Relaxed crystal structures

Sr2GdPd4As4 (Pmmm), relaxed in r2SCAN:
{"group": "Pmmm", "cell": {"a": 4.156, "b": 4.367, "c": 12.676}, "sites": [["Sr", "2q", 0, 0, 0.2992], ["Gd", "1e", 0, 0.5, 0], ["Pd", "1d", 0.5, 0, 0.5], ["Pd", "1g", 0, 0.5, 0.5], ["Pd", "2t", 0.5, 0.5, 0.182], ["As", "2s", 0.5, 0, 0.0988], ["As", "2t", 0.5, 0.5, 0.3828]]}

Gd2Pd (Pnma), relaxed in r2SCAN:
{"group": "Pnma", "cell": {"a": 7.129, "b": 4.983, "c": 8.811}, "sites": [["Gd", "4c", 0.5153, 0.25, 0.6692], ["Gd", "4c", 0.645, 0.25, 0.0853], ["Pd", "4c", 0.2471, 0.25, 0.0969]]}

SrGd6Pd3 (P63mc), relaxed in r2SCAN:
{"group": "P6_3mc", "cell": {"a": 10.213, "c": 6.332}, "sites": [["Sr", "2b", "1/3", "2/3", 0.045], ["Gd", "6c", 0.1283, 0.8717, 0.2375], ["Gd", "6c", 0.5402, 0.4598, 0.0515], ["Pd", "6c", 0.8175, 0.1825, 0.2879]]}

Sr2PdAs (Fm-3m), relaxed in r2SCAN:
{"group": "Fm-3m", "cell": {"a": 7.479}, "sites": [["Sr", "8c", 0.25, 0.25, 0.25], ["Pd", "4a", 0, 0, 0], ["As", "4b", 0.5, 0.5, 0.5]]}

Gd5Pd2 (C2/c), relaxed in r2SCAN:
{"group": "C2/c", "cell": {"a": 16.966, "b": 6.513, "c": 7.226, "beta": 96.45}, "sites": [["Gd", "8f", 0.0941, 0.095, 0.4183], ["Gd", "8f", 0.2175, 0.5821, 0.3111], ["Gd", "4e", 0, 0.5872, 0.25], ["Pd", "8f", 0.1085, 0.3198, 0.0778]]}

Sr3Pd2 (P-3m1), relaxed in r2SCAN:
{"group": "P-3m1", "cell": {"a": 5.25, "c": 6.476}, "sites": [["Sr", "1a", 0, 0, 0], ["Sr", "2d", "1/3", "2/3", 0.6707], ["Pd", "2d", "1/3", "2/3", 0.1643]]}

Sr2Pd (Fm-3m), relaxed in r2SCAN:
{"group": "Fm-3m", "cell": {"a": 7.455}, "sites": [["Sr", "8c", 0.25, 0.25, 0.25], ["Pd", "4a", 0, 0, 0]]}

Sr2Pd (P-62m), relaxed in r2SCAN:
{"group": "P-62m", "cell": {"a": 8.435, "c": 4.741}, "sites": [["Sr", "3f", 0.2578, 0, 0], ["Sr", "3g", 0.5884, 0, 0.5], ["Pd", "1b", 0, 0, 0.5], ["Pd", "2c", "1/3", "2/3", 0]]}

Sr12Pd7 (P-6), relaxed in r2SCAN:
{"group": "P-6", "cell": {"a": 12.687, "c": 4.354}, "sites": [["Pd", "1a", 0, 0, 0], ["Pd", "3j", 0.1532, 0.7294, 0], ["Pd", "3k", 0.8476, 0.2917, 0.5], ["Sr", "3j", 0.266, 0.0146, 0], ["Sr", "3k", 0.2027, 0.2181, 0.5], ["Sr", "3j", 0.5104, 0.3684, 0], ["Sr", "3k", 0.4642, 0.6043, 0.5]]}
